Relaxed structures from a DFT study of CF2 adsorbed on Ru(0001), with a full layer of H in fcc hollows

They can include metastable forms and reference structures, such as a clean host or a free molecule. Learned potentials proposed many of the starting structures, and made any amorphous part.

A slab (CF2H16Ru64), relaxed in r2SCAN+rVV10 with the first 32 atoms held:
83
Lattice="10.788 0 0 -5.394 9.3427 0 0 0 24" pbc="T T F"
Ru 0 1.557 5
Ru 2.697 1.557 5
Ru 5.394 1.557 5
Ru 8.091 1.557 5
Ru -1.349 3.893 5
Ru 1.349 3.893 5
Ru 4.045 3.893 5
Ru 6.743 3.893 5
Ru -2.697 6.229 5
Ru 0 6.229 5
Ru 2.697 6.229 5
Ru 5.394 6.229 5
Ru -4.045 8.564 5
Ru -1.349 8.564 5
Ru 1.349 8.564 5
Ru 4.045 8.564 5
Ru 1.349 0.779 7.126
Ru 4.045 0.779 7.126
Ru 6.743 0.779 7.126
Ru 9.44 0.779 7.126
Ru 0 3.114 7.126
Ru 2.697 3.114 7.126
Ru 5.394 3.114 7.126
Ru 8.091 3.114 7.126
Ru -1.349 5.45 7.126
Ru 1.349 5.45 7.126
Ru 4.045 5.45 7.126
Ru 6.743 5.45 7.126
Ru -2.697 7.786 7.126
Ru 0 7.786 7.126
Ru 2.697 7.786 7.126
Ru 5.394 7.786 7.126
Ru 2.689 1.544 9.234
Ru 0.018 1.557 9.243
Ru 5.399 1.555 9.231
Ru 8.101 1.561 9.225
Ru -1.343 3.898 9.217
Ru 1.343 3.882 9.237
Ru 4.054 3.893 9.245
Ru 6.749 3.892 9.206
Ru -2.688 6.233 9.248
Ru 0.004 6.22 9.228
Ru 2.696 6.229 9.244
Ru 5.396 6.227 9.223
Ru -4.035 8.567 9.221
Ru -1.347 8.565 9.223
Ru 1.351 8.558 9.228
Ru 4.061 8.568 9.241
Ru 4.084 0.782 11.332
Ru 6.751 0.778 11.322
Ru 9.386 0.753 11.317
Ru 2.732 3.139 11.29
Ru 5.43 3.127 11.325
Ru 8.086 3.12 11.323
Ru -1.332 5.445 11.334
Ru 1.354 5.449 11.338
Ru 6.738 5.434 11.323
Ru 4.059 5.46 11.341
Ru -2.678 7.771 11.343
Ru 0.002 7.785 11.334
Ru 2.704 7.777 11.338
Ru 5.387 7.763 11.322
Ru 0.06 3.082 11.451
Ru 1.395 0.808 11.602
H 10.724 0.012 12.316
H 4.187 2.311 12.346
H -1.383 2.402 12.319
H 6.769 2.34 12.367
H 0.01 4.625 12.404
H 2.72 4.747 12.356
H 5.401 4.665 12.384
H 8.095 4.661 12.36
H 6.795 6.913 12.353
H -1.328 7.012 12.385
H 1.349 7.006 12.367
H 4.054 7.003 12.385
H -0.006 9.324 12.383
H 2.692 9.336 12.387
H 2.796 0.871 12.569
H -3.58 8.854 12.606
C 0.862 2.136 13.105
F 1.872 2.77 13.79
F 0.051 1.707 14.091

A slab (CF2H16Ru64), relaxed in rev-vdW-DF2 with the first 32 atoms held:
83
Lattice="10.8452 0 0 -5.4226 9.3922 0 0 0 24.1272" pbc="T T F"
Ru 0 1.565 5.027
Ru 2.711 1.565 5.027
Ru 5.423 1.565 5.027
Ru 8.134 1.565 5.027
Ru -1.356 3.914 5.027
Ru 1.356 3.914 5.027
Ru 4.066 3.914 5.027
Ru 6.779 3.914 5.027
Ru -2.711 6.262 5.027
Ru 0 6.262 5.027
Ru 2.711 6.262 5.027
Ru 5.423 6.262 5.027
Ru -4.066 8.609 5.027
Ru -1.356 8.609 5.027
Ru 1.356 8.609 5.027
Ru 4.066 8.609 5.027
Ru 1.356 0.783 7.164
Ru 4.066 0.783 7.164
Ru 6.779 0.783 7.164
Ru 9.49 0.783 7.164
Ru 0 3.131 7.164
Ru 2.711 3.131 7.164
Ru 5.423 3.131 7.164
Ru 8.134 3.131 7.164
Ru -1.356 5.479 7.164
Ru 1.356 5.479 7.164
Ru 4.066 5.479 7.164
Ru 6.779 5.479 7.164
Ru -2.711 7.827 7.164
Ru 0 7.827 7.164
Ru 2.711 7.827 7.164
Ru 5.423 7.827 7.164
Ru 0.015 1.566 9.284
Ru 2.7 1.557 9.283
Ru 5.429 1.562 9.276
Ru 8.144 1.566 9.277
Ru -1.351 3.917 9.266
Ru 1.353 3.901 9.28
Ru 4.07 3.909 9.297
Ru 6.782 3.913 9.262
Ru -2.702 6.265 9.29
Ru 0.004 6.254 9.272
Ru 2.715 6.26 9.287
Ru 5.426 6.263 9.275
Ru -4.058 8.62 9.278
Ru -1.355 8.612 9.276
Ru 1.358 8.604 9.276
Ru 4.084 8.615 9.284
Ru 4.091 0.784 11.384
Ru 6.787 0.781 11.385
Ru 9.45 0.753 11.376
Ru 2.739 3.133 11.358
Ru 5.45 3.128 11.388
Ru 8.123 3.136 11.378
Ru -1.341 5.475 11.391
Ru 1.366 5.478 11.389
Ru 4.078 5.482 11.399
Ru 6.781 5.473 11.384
Ru -2.683 7.805 11.383
Ru 0.01 7.819 11.391
Ru 2.725 7.814 11.395
Ru 5.42 7.803 11.385
Ru 0.068 3.1 11.493
Ru 1.367 0.808 11.76
H 4.134 2.325 12.42
H 6.802 2.346 12.441
H 9.448 2.402 12.363
H -2.7 4.688 12.43
H 0.003 4.658 12.449
H 5.431 4.685 12.439
H 2.728 4.762 12.419
H -4.052 7.03 12.427
H -1.336 7.032 12.443
H 1.362 7.041 12.435
H 0.009 9.38 12.43
H 2.7 9.384 12.444
H 5.352 9.355 12.439
H 2.829 0.027 12.482
H 4.075 7.037 12.451
H 1.513 0.261 13.246
C 0.843 2.238 13.194
F 1.873 2.838 13.895
F -0.023 1.879 14.185

A slab (CF2H16Ru64), relaxed in vdW-DF2 with the first 32 atoms held:
83
Lattice="11.1785 0 0 -5.5893 9.6809 0 0 0 24.8688" pbc="T T F"
Ru 0 1.613 5.181
Ru 2.795 1.613 5.181
Ru 5.589 1.613 5.181
Ru 8.384 1.613 5.181
Ru -1.398 4.034 5.181
Ru 1.398 4.034 5.181
Ru 4.191 4.034 5.181
Ru 6.987 4.034 5.181
Ru -2.795 6.455 5.181
Ru 0 6.455 5.181
Ru 2.795 6.455 5.181
Ru 5.589 6.455 5.181
Ru -4.191 8.874 5.181
Ru -1.398 8.874 5.181
Ru 1.398 8.874 5.181
Ru 4.191 8.874 5.181
Ru 1.398 0.807 7.384
Ru 4.191 0.807 7.384
Ru 6.987 0.807 7.384
Ru 9.782 0.807 7.384
Ru 0 3.227 7.384
Ru 2.795 3.227 7.384
Ru 5.589 3.227 7.384
Ru 8.384 3.227 7.384
Ru -1.398 5.647 7.384
Ru 1.398 5.647 7.384
Ru 4.191 5.647 7.384
Ru 6.987 5.647 7.384
Ru -2.795 8.068 7.384
Ru 0 8.068 7.384
Ru 2.795 8.068 7.384
Ru 5.589 8.068 7.384
Ru 6.99 4.034 9.542
Ru 0.021 1.615 9.565
Ru 2.778 1.601 9.564
Ru 5.599 1.61 9.561
Ru 8.393 1.613 9.562
Ru -1.388 4.038 9.553
Ru 1.392 4.018 9.566
Ru 4.198 4.03 9.581
Ru 0.005 6.447 9.556
Ru -2.784 6.457 9.575
Ru 2.799 6.452 9.572
Ru 5.593 6.455 9.559
Ru -4.181 8.89 9.564
Ru -1.397 8.877 9.563
Ru 1.399 8.868 9.561
Ru 4.211 8.879 9.57
Ru 4.214 0.814 11.731
Ru 6.995 0.807 11.737
Ru 9.741 0.773 11.719
Ru 2.821 3.225 11.696
Ru 5.624 3.225 11.739
Ru 8.36 3.238 11.723
Ru -1.383 5.648 11.741
Ru 1.407 5.646 11.738
Ru 6.989 5.641 11.733
Ru -2.765 8.042 11.731
Ru 5.587 8.046 11.736
Ru 0.009 8.058 11.745
Ru 2.81 8.055 11.747
Ru 4.205 5.654 11.75
Ru 0.083 3.187 11.867
Ru 1.402 0.838 12.243
H 4.251 2.414 12.742
H 9.729 2.477 12.666
H 2.811 4.901 12.738
H 2.92 0.005 12.798
H 7.005 2.414 12.779
H -2.784 4.84 12.756
H -0.005 4.807 12.773
H 5.592 4.833 12.768
H -4.179 7.241 12.752
H -1.372 7.254 12.777
H 1.404 7.258 12.763
H 4.191 7.254 12.783
H 5.505 9.643 12.792
H 0.009 9.667 12.755
H 2.779 9.669 12.772
C 0.833 2.339 13.637
H 1.55 0.313 13.746
F 1.86 2.968 14.352
F -0.074 2.006 14.623

A slab (H16Ru64), relaxed in rev-vdW-DF2 with the first 32 atoms held:
80
Lattice="10.8452 0 0 -5.4226 9.3922 0 0 0 24.1272" pbc="T T F"
Ru 0 1.565 5.027
Ru 2.711 1.565 5.027
Ru 5.423 1.565 5.027
Ru 8.134 1.565 5.027
Ru -1.356 3.914 5.027
Ru 1.356 3.914 5.027
Ru 4.066 3.914 5.027
Ru 6.779 3.914 5.027
Ru -2.711 6.262 5.027
Ru 0 6.262 5.027
Ru 2.711 6.262 5.027
Ru 5.423 6.262 5.027
Ru -4.066 8.609 5.027
Ru -1.356 8.609 5.027
Ru 1.356 8.609 5.027
Ru 4.066 8.609 5.027
Ru 1.356 0.783 7.164
Ru 4.066 0.783 7.164
Ru 6.779 0.783 7.164
Ru 9.49 0.783 7.164
Ru 0 3.131 7.164
Ru 2.711 3.131 7.164
Ru 5.423 3.131 7.164
Ru 8.134 3.131 7.164
Ru -1.356 5.479 7.164
Ru 1.356 5.479 7.164
Ru 4.066 5.479 7.164
Ru 6.779 5.479 7.164
Ru -2.711 7.827 7.164
Ru 0 7.827 7.164
Ru 2.711 7.827 7.164
Ru 5.423 7.827 7.164
Ru 0.005 1.562 9.281
Ru 2.716 1.562 9.281
Ru 5.428 1.562 9.281
Ru 8.139 1.562 9.281
Ru -1.351 3.91 9.28
Ru 1.361 3.911 9.281
Ru 4.072 3.91 9.281
Ru 6.783 3.911 9.281
Ru -2.706 6.259 9.281
Ru 0.005 6.259 9.28
Ru 2.716 6.259 9.281
Ru 5.428 6.259 9.28
Ru -4.062 8.607 9.28
Ru -1.35 8.607 9.281
Ru 1.361 8.607 9.281
Ru 4.072 8.607 9.281
Ru 1.362 0.779 11.396
Ru 4.074 0.779 11.396
Ru 6.785 0.779 11.396
Ru 9.496 0.779 11.396
Ru 0.007 3.127 11.396
Ru 2.718 3.127 11.396
Ru 5.429 3.127 11.396
Ru 8.141 3.127 11.396
Ru -1.349 5.475 11.396
Ru 1.362 5.475 11.396
Ru 4.074 5.475 11.396
Ru 6.785 5.475 11.396
Ru -2.705 7.823 11.396
Ru 0.007 7.823 11.396
Ru 2.718 7.823 11.396
Ru 5.429 7.823 11.396
H -1.347 2.343 12.439
H 1.365 2.343 12.438
H 4.076 2.343 12.439
H 6.788 2.343 12.438
H -2.702 4.691 12.438
H 0.009 4.691 12.438
H 2.72 4.691 12.438
H 5.432 4.691 12.438
H -4.058 7.039 12.439
H -1.347 7.039 12.438
H 1.365 7.039 12.439
H 4.076 7.039 12.438
H -5.413 9.387 12.439
H -2.702 9.387 12.438
H 0.009 9.387 12.439
H 2.721 9.387 12.438

A slab (CF2H16Ru64), relaxed in rev-vdW-DF2 with the first 32 atoms held:
83
Lattice="10.8452 0 0 -5.4226 9.3922 0 0 0 24.1272" pbc="T T F"
Ru 0 1.565 5.027
Ru 2.711 1.565 5.027
Ru 5.423 1.565 5.027
Ru 8.134 1.565 5.027
Ru -1.356 3.914 5.027
Ru 1.356 3.914 5.027
Ru 4.066 3.914 5.027
Ru 6.779 3.914 5.027
Ru -2.711 6.262 5.027
Ru 0 6.262 5.027
Ru 2.711 6.262 5.027
Ru 5.423 6.262 5.027
Ru -4.066 8.609 5.027
Ru -1.356 8.609 5.027
Ru 1.356 8.609 5.027
Ru 4.066 8.609 5.027
Ru 1.356 0.783 7.164
Ru 4.066 0.783 7.164
Ru 6.779 0.783 7.164
Ru 9.49 0.783 7.164
Ru 0 3.131 7.164
Ru 2.711 3.131 7.164
Ru 5.423 3.131 7.164
Ru 8.134 3.131 7.164
Ru -1.356 5.479 7.164
Ru 1.356 5.479 7.164
Ru 4.066 5.479 7.164
Ru 6.779 5.479 7.164
Ru -2.711 7.827 7.164
Ru 0 7.827 7.164
Ru 2.711 7.827 7.164
Ru 5.423 7.827 7.164
Ru 0.004 1.573 9.282
Ru 2.716 1.564 9.277
Ru 5.431 1.561 9.278
Ru 8.143 1.567 9.275
Ru -1.35 3.911 9.275
Ru 1.351 3.907 9.283
Ru 4.066 3.904 9.303
Ru 6.784 3.91 9.277
Ru -2.704 6.257 9.282
Ru 0.004 6.252 9.274
Ru 2.717 6.259 9.283
Ru 5.43 6.257 9.272
Ru -4.059 8.613 9.293
Ru -1.348 8.605 9.276
Ru 1.36 8.607 9.282
Ru 4.072 8.605 9.282
Ru 1.373 0.771 11.358
Ru 4.063 0.784 11.391
Ru 6.787 0.776 11.393
Ru 9.492 0.763 11.383
Ru 2.716 3.116 11.375
Ru 5.448 3.122 11.399
Ru 8.129 3.129 11.388
Ru -1.354 5.482 11.389
Ru 1.375 5.487 11.386
Ru 4.076 5.477 11.394
Ru 6.785 5.474 11.391
Ru -2.693 7.808 11.396
Ru 0.007 7.821 11.393
Ru 2.724 7.819 11.399
Ru 5.429 7.818 11.391
Ru 0.079 3.079 11.552
H 2.727 0.013 12.438
H 4.11 2.319 12.427
H 6.793 2.336 12.449
H 9.468 2.354 12.397
H -2.692 4.683 12.44
H 0.009 4.71 12.385
H 5.424 4.684 12.438
H 2.729 4.761 12.418
H -4.054 7.037 12.437
H -1.34 7.039 12.448
H 1.363 7.043 12.438
H 4.079 7.038 12.446
H 0.006 9.387 12.429
H 2.721 9.384 12.438
H 5.42 9.384 12.423
C 0.542 2.762 13.626
H 0.352 1.73 13.961
F 1.88 3.026 13.951
F -0.197 3.593 14.436

A slab (CF2H16Ru64), relaxed in vdW-DF2 with the first 32 atoms held:
83
Lattice="11.1785 0 0 -5.5893 9.6809 0 0 0 24.8688" pbc="T T F"
Ru 0 1.613 5.181
Ru 2.795 1.613 5.181
Ru 5.589 1.613 5.181
Ru 8.384 1.613 5.181
Ru -1.398 4.034 5.181
Ru 1.398 4.034 5.181
Ru 4.191 4.034 5.181
Ru 6.987 4.034 5.181
Ru -2.795 6.455 5.181
Ru 0 6.455 5.181
Ru 2.795 6.455 5.181
Ru 5.589 6.455 5.181
Ru -4.191 8.874 5.181
Ru -1.398 8.874 5.181
Ru 1.398 8.874 5.181
Ru 4.191 8.874 5.181
Ru 1.398 0.807 7.384
Ru 4.191 0.807 7.384
Ru 6.987 0.807 7.384
Ru 9.782 0.807 7.384
Ru 0 3.227 7.384
Ru 2.795 3.227 7.384
Ru 5.589 3.227 7.384
Ru 8.384 3.227 7.384
Ru -1.398 5.647 7.384
Ru 1.398 5.647 7.384
Ru 4.191 5.647 7.384
Ru 6.987 5.647 7.384
Ru -2.795 8.068 7.384
Ru 0 8.068 7.384
Ru 2.795 8.068 7.384
Ru 5.589 8.068 7.384
Ru 0.004 1.624 9.565
Ru 2.799 1.612 9.56
Ru 5.599 1.608 9.563
Ru 8.394 1.615 9.56
Ru -1.388 4.029 9.562
Ru 1.39 4.025 9.567
Ru 4.192 4.023 9.591
Ru 6.992 4.029 9.562
Ru -2.787 6.45 9.566
Ru 0.004 6.444 9.559
Ru 5.596 6.45 9.554
Ru 2.801 6.451 9.569
Ru -4.183 8.876 9.58
Ru -1.388 8.87 9.56
Ru 1.402 8.871 9.568
Ru 4.198 8.869 9.569
Ru 1.416 0.802 11.703
Ru 4.188 0.808 11.741
Ru 6.996 0.803 11.745
Ru 9.787 0.786 11.731
Ru 2.794 3.207 11.72
Ru 8.37 3.227 11.736
Ru 4.202 5.648 11.746
Ru 6.994 5.642 11.74
Ru -1.403 5.658 11.736
Ru 1.42 5.655 11.733
Ru -2.772 8.045 11.748
Ru 0.005 8.06 11.745
Ru 5.593 8.057 11.743
Ru 5.621 3.217 11.75
Ru 2.809 8.057 11.752
Ru 0.096 3.162 11.952
H 4.227 2.4 12.749
H 9.751 2.431 12.72
H 0 4.86 12.696
H 2.816 4.892 12.741
H 2.804 0.011 12.761
H 6.999 2.403 12.786
H -2.78 4.83 12.766
H 5.588 4.83 12.765
H -4.183 7.257 12.763
H -1.379 7.261 12.786
H 1.402 7.263 12.766
H 4.2 7.259 12.781
H -5.585 9.674 12.75
H 0.004 9.677 12.754
H 2.8 9.672 12.764
C 0.527 2.867 14.073
H 0.29 1.869 14.443
F 1.899 3.08 14.402
F -0.186 3.771 14.867

A slab (H16Ru64), relaxed in vdW-DF2 with the first 32 atoms held:
80
Lattice="11.1785 0 0 -5.5893 9.6809 0 0 0 24.8688" pbc="T T F"
Ru 0 1.613 5.181
Ru 2.795 1.613 5.181
Ru 5.589 1.613 5.181
Ru 8.384 1.613 5.181
Ru -1.398 4.034 5.181
Ru 1.398 4.034 5.181
Ru 4.191 4.034 5.181
Ru 6.987 4.034 5.181
Ru -2.795 6.455 5.181
Ru 0 6.455 5.181
Ru 2.795 6.455 5.181
Ru 5.589 6.455 5.181
Ru -4.191 8.874 5.181
Ru -1.398 8.874 5.181
Ru 1.398 8.874 5.181
Ru 4.191 8.874 5.181
Ru 1.398 0.807 7.384
Ru 4.191 0.807 7.384
Ru 6.987 0.807 7.384
Ru 9.782 0.807 7.384
Ru 0 3.227 7.384
Ru 2.795 3.227 7.384
Ru 5.589 3.227 7.384
Ru 8.384 3.227 7.384
Ru -1.398 5.647 7.384
Ru 1.398 5.647 7.384
Ru 4.191 5.647 7.384
Ru 6.987 5.647 7.384
Ru -2.795 8.068 7.384
Ru 0 8.068 7.384
Ru 2.795 8.068 7.384
Ru 5.589 8.068 7.384
Ru 0.006 1.611 9.566
Ru 2.8 1.611 9.566
Ru 5.595 1.61 9.566
Ru 8.389 1.61 9.566
Ru -1.392 4.031 9.566
Ru 1.403 4.031 9.566
Ru 4.198 4.03 9.566
Ru 6.992 4.031 9.566
Ru -2.789 6.451 9.566
Ru 0.005 6.451 9.566
Ru 2.8 6.451 9.566
Ru 5.595 6.451 9.565
Ru -4.186 8.871 9.566
Ru -1.392 8.871 9.566
Ru 1.403 8.871 9.566
Ru 4.198 8.871 9.566
Ru 1.404 0.804 11.747
Ru 4.199 0.803 11.746
Ru 6.993 0.803 11.746
Ru 9.787 0.803 11.746
Ru 0.007 3.224 11.746
Ru 2.801 3.224 11.746
Ru 5.596 3.223 11.746
Ru 8.39 3.223 11.746
Ru -1.391 5.644 11.746
Ru 1.404 5.644 11.746
Ru 4.199 5.644 11.746
Ru 6.993 5.644 11.746
Ru -2.788 8.064 11.746
Ru 0.006 8.064 11.746
Ru 2.802 8.064 11.747
Ru 5.596 8.064 11.746
H -1.391 2.417 12.768
H 1.404 2.418 12.77
H 4.198 2.417 12.768
H 6.993 2.417 12.768
H -2.789 4.837 12.768
H 0.006 4.838 12.768
H 2.801 4.838 12.768
H 5.596 4.836 12.768
H -4.186 7.258 12.768
H -1.391 7.257 12.768
H 1.404 7.257 12.768
H 4.198 7.257 12.769
H -5.583 9.677 12.768
H -2.788 9.677 12.768
H 0.006 9.677 12.768
H 2.801 9.677 12.768
